Relaxed structures: Fm-3m ScS(100) on I-42d SiO2(001)

9 cells of ScS(100) on 5 of SiO2(001), with [01-1] along [120]; the film is strained by −1.1% and −1.1% in the plane and +0.5% along its normal. The learned potential PET-MAD placed the film on the substrate, for up to three pairs of terminations. DFT then relaxed up to 6 Å on each side of the interface, with the rest of the substrate held and the rest of the film rigid, and the same atoms of each slab alone.

The interface (100 O, 45 S, 45 Sc and 50 Si atoms), relaxed in r2SCAN+rVV10:
240
Lattice="4.8856 9.7713 0 -9.7713 4.8856 0 0 0 43.2" pbc="T T F"
O -2.706 3.161 6.531
O -7.592 8.046 6.531
O -2.706 8.046 6.531
O 2.179 8.046 6.531
O -2.706 12.932 6.531
Si -7.086 4.274 7.418
Si -2.2 4.274 7.418
Si -7.086 9.159 7.418
Si -2.2 9.159 7.418
Si 2.685 9.16 7.418
O -5.567 4.529 7.833
O -0.682 4.529 7.833
O -5.567 9.415 7.833
O -0.682 9.415 7.833
O 4.204 9.415 7.833
O -7.985 5.303 8.277
O -3.099 5.303 8.277
O 1.787 5.303 8.277
O -3.099 10.188 8.277
O 1.787 10.188 8.277
Si -9.439 5.085 8.956
Si -4.553 5.085 8.956
Si 0.332 5.085 8.956
Si -4.553 9.971 8.956
Si 0.332 9.971 8.956
O -0.257 1.563 9.572
O -5.143 6.449 9.572
O -0.258 6.449 9.572
O -5.143 11.335 9.572
O -0.258 11.335 9.572
O -4.333 3.999 10.132
O 0.553 3.999 10.132
O -4.333 8.884 10.132
O 0.553 8.884 10.132
O -4.333 13.77 10.132
Si -4.828 2.606 10.765
Si 0.057 2.606 10.765
Si -4.828 7.492 10.765
Si 0.057 7.492 10.765
Si -4.828 12.377 10.765
O -1.257 2.931 11.632
O -6.142 7.817 11.632
O -1.257 7.817 11.632
O 3.629 7.817 11.632
O -1.257 12.702 11.632
O -3.687 1.95 11.696
O -8.572 6.836 11.696
O -3.687 6.836 11.696
O 1.199 6.835 11.696
O -3.687 11.721 11.696
Si -2.443 2.443 12.598
Si -7.329 7.329 12.598
Si -2.443 7.329 12.598
Si 2.443 7.329 12.598
Si -2.443 12.214 12.598
O -1.916 1.221 13.51
O -2.97 3.664 13.51
O -6.801 6.107 13.51
O -1.916 6.107 13.51
O 2.97 6.107 13.51
O -7.856 8.55 13.51
O -2.97 8.55 13.51
O 1.916 8.55 13.51
O -1.916 10.993 13.51
O -2.97 13.436 13.51
Si -7.329 4.886 14.423
Si -2.443 4.886 14.423
Si 2.443 4.886 14.423
Si -2.443 9.771 14.423
Si 2.443 9.771 14.423
O -6.107 4.359 15.335
O -1.221 4.359 15.335
O -8.55 5.413 15.335
O -3.664 5.413 15.335
O 1.221 5.413 15.335
O -6.107 9.244 15.335
O -1.221 9.244 15.335
O 3.664 9.244 15.335
O -3.664 10.299 15.335
O 1.221 10.299 15.335
Si 0 0 16.247
Si -4.886 4.886 16.247
Si 0 4.886 16.247
Si -4.886 9.771 16.247
Si 0 9.771 16.247
O -0.527 1.221 17.159
O -4.359 3.664 17.159
O 0.527 3.664 17.159
O -5.413 6.107 17.159
O -0.527 6.107 17.159
O -4.359 8.55 17.159
O 0.527 8.55 17.159
O -5.413 10.993 17.159
O -0.527 10.993 17.159
O -4.359 13.435 17.159
Si -4.886 2.443 18.072
Si 0 2.443 18.072
Si -4.886 7.329 18.072
Si 0 7.329 18.072
Si -4.886 12.214 18.072
O 1.288 11.567 18.793
O -8.513 6.738 18.858
O -6.13 7.966 18.878
O -1.182 2.956 19.029
O -1.252 7.794 19.002
O -3.712 6.837 19.052
O 1.187 6.92 19.09
O 3.669 7.713 19.075
O -3.642 11.852 19.07
O -1.158 12.701 19.051
Si -7.293 7.283 19.741
Si -2.52 2.461 19.773
Si -2.449 7.282 19.961
Si 2.444 7.283 20.04
Si -2.343 12.149 19.992
O -3.246 3.724 20.442
O -6.657 5.953 20.407
O -2.126 1.329 20.84
O -7.891 8.354 20.771
O -1.905 10.798 20.756
O -1.999 6.011 20.851
O 2.702 5.992 20.982
O -2.889 8.435 20.995
O 2.194 8.529 21.061
O -2.47 13.262 21.166
Si -7.374 5.046 21.521
Si -2.712 4.75 21.572
O -8.957 5.418 21.617
Si 2.2 4.68 21.791
Si -2.689 9.819 21.784
Si 2.301 9.933 21.828
O -4.088 10.519 22.215
O -1.593 3.948 22.414
O -4.011 5.185 22.415
O 0.879 10.23 22.561
O 0.863 4.92 22.662
O -6.361 9.044 22.755
O -6.62 5.549 22.924
Si 0.053 0.836 23.005
O 3.424 10.051 23.021
O -1.65 9.616 23.096
O 0.396 2.427 23.313
Si -0.312 4.045 23.449
Si -5.042 9.831 23.441
Si -0.099 9.398 23.533
Si -5.091 5.036 23.638
O -3.953 8.595 23.744
O -5.497 3.449 23.9
O 0.392 7.919 23.851
O -8.875 5.016 24.194
Sc -7.541 6.69 24.55
Sc -2.966 9.047 25.275
S -0.117 10.135 25.629
Sc -0.914 12.61 25.671
Sc 0.668 7.521 25.77
S -1.845 6.822 26.031
S 3.1 8.402 26.003
Sc -5.813 10.815 26.037
S -3.334 11.623 26.049
S -3.331 3.52 26.117
Sc -0.892 4.37 26.127
S 1.518 5.157 26.061
Sc -4.259 14.102 26.103
Sc -4.31 5.938 26.177
S -5.268 8.3 26.241
S -0.05 1.948 26.255
S -6.732 5.141 26.319
Sc 2.398 10.874 26.291
S 0.639 7.605 28.612
S -0.962 12.471 28.649
Sc -3.373 3.514 28.722
S -0.957 4.365 28.748
Sc 1.498 5.175 28.685
Sc -1.817 6.79 28.717
Sc 3.076 8.412 28.691
S -2.59 9.225 28.667
S -5.85 10.861 28.704
Sc -3.422 11.628 28.719
S -4.239 14.082 28.74
Sc -0.211 1.895 28.772
Sc -6.658 5.166 28.83
S -4.222 5.952 28.764
S -7.505 7.595 28.778
Sc -5.054 8.402 28.753
Sc -0.137 10.039 28.814
S 2.274 10.841 28.776
S -0.155 1.894 31.339
S -3.412 3.523 31.339
Sc -0.97 4.337 31.339
S -6.67 5.151 31.339
S 1.473 5.151 31.339
Sc -4.227 5.966 31.339
S -1.784 6.78 31.339
Sc -7.484 7.594 31.339
Sc 0.659 7.594 31.339
S -5.041 8.409 31.339
S 3.102 8.409 31.339
Sc -2.598 9.223 31.339
S -0.155 10.037 31.339
Sc -5.855 10.851 31.339
Sc 2.287 10.851 31.339
S -3.412 11.666 31.339
Sc -0.97 12.48 31.339
Sc -4.227 14.108 31.339
S -0.972 4.332 33.886
S -4.229 5.961 33.886
S -7.486 7.589 33.886
S 0.657 7.589 33.886
S -2.6 9.218 33.886
S -5.858 10.846 33.886
S 2.285 10.846 33.886
S -0.972 12.475 33.886
S -4.229 14.103 33.886
Sc -0.156 1.89 33.975
Sc -3.413 3.518 33.975
Sc -6.671 5.147 33.975
Sc 1.472 5.147 33.975
Sc -1.785 6.775 33.975
Sc -5.042 8.404 33.975
Sc 3.101 8.404 33.975
Sc -0.156 10.032 33.975
Sc -3.413 11.661 33.975
Sc -0.974 4.332 36.351
Sc -4.231 5.961 36.351
Sc -7.488 7.589 36.351
Sc 0.655 7.589 36.351
Sc -2.602 9.218 36.351
Sc -5.859 10.847 36.351
Sc 2.283 10.847 36.351
Sc -0.974 12.475 36.351
Sc -4.231 14.104 36.351
S -0.159 1.889 36.673
S -3.416 3.518 36.673
S -6.673 5.146 36.673
S 1.469 5.146 36.673
S -1.788 6.775 36.673
S -5.045 8.404 36.673
S 3.098 8.404 36.673
S -0.159 10.032 36.673
S -3.416 11.661 36.673

The strained slab of Fm-3m ScS(100) alone (45 S and 45 Sc atoms), relaxed in r2SCAN+rVV10:
90
Lattice="4.8856 9.7713 0 -9.7713 4.8856 0 0 0 24" pbc="T T F"
S -0.165 1.974 6.625
S -3.422 3.603 6.625
S -6.68 5.232 6.625
S 1.463 5.232 6.625
S -1.794 6.86 6.625
S -5.051 8.489 6.625
S 3.092 8.489 6.625
S -0.166 10.117 6.625
S -3.423 11.746 6.625
Sc -0.98 4.417 6.99
Sc -4.238 6.046 6.991
Sc -7.494 7.675 6.991
Sc 0.649 7.675 6.991
Sc -2.609 9.303 6.991
Sc -5.866 10.931 6.991
Sc 2.277 10.931 6.991
Sc -0.98 12.56 6.991
Sc -4.237 14.189 6.99
Sc -0.165 1.975 9.326
Sc -3.422 3.603 9.327
Sc -6.678 5.232 9.327
Sc 1.464 5.232 9.326
Sc -1.793 6.861 9.327
Sc -5.05 8.489 9.326
Sc 3.092 8.489 9.326
Sc -0.164 10.118 9.327
Sc -3.421 11.746 9.327
S -0.979 4.418 9.46
S -4.236 6.046 9.461
S -7.493 7.675 9.461
S 0.65 7.675 9.461
S -2.607 9.304 9.461
S -5.864 10.932 9.461
S 2.278 10.932 9.461
S -0.979 12.561 9.461
S -4.236 14.189 9.46
S -0.164 1.978 12.005
S -3.421 3.607 12.005
Sc -0.978 4.421 12.005
S -6.678 5.235 12.005
S 1.465 5.235 12.005
Sc -4.235 6.05 12.005
S -1.793 6.864 12.005
Sc -7.492 7.678 12.005
Sc 0.65 7.678 12.005
S -5.05 8.492 12.005
S 3.093 8.492 12.005
Sc -2.607 9.307 12.005
S -0.164 10.121 12.005
Sc -5.864 10.935 12.005
Sc 2.279 10.935 12.005
S -3.421 11.749 12.005
Sc -0.978 12.564 12.005
Sc -4.235 14.192 12.005
Sc -0.165 1.973 14.641
Sc -3.422 3.602 14.641
S -0.98 4.416 14.552
Sc -6.679 5.23 14.641
Sc 1.464 5.23 14.641
S -4.237 6.044 14.552
Sc -1.793 6.859 14.641
S -7.495 7.673 14.552
S 0.648 7.673 14.552
Sc -5.05 8.488 14.641
Sc 3.092 8.488 14.641
S -2.609 9.302 14.552
Sc -0.165 10.116 14.641
S -5.866 10.93 14.552
S 2.277 10.93 14.552
Sc -3.422 11.745 14.641
S -0.98 12.559 14.552
S -4.237 14.187 14.552
Sc -0.982 4.416 17.017
Sc -4.239 6.045 17.017
Sc -7.496 7.673 17.017
Sc 0.646 7.673 17.017
Sc -2.611 9.302 17.017
Sc -5.868 10.93 17.017
Sc 2.275 10.93 17.017
Sc -0.982 12.559 17.017
Sc -4.239 14.187 17.017
S -0.168 1.973 17.34
S -3.425 3.602 17.34
S -6.682 5.23 17.34
S 1.461 5.23 17.34
S -1.796 6.859 17.34
S -5.053 8.487 17.34
S 3.089 8.487 17.34
S -0.168 10.116 17.34
S -3.425 11.745 17.34
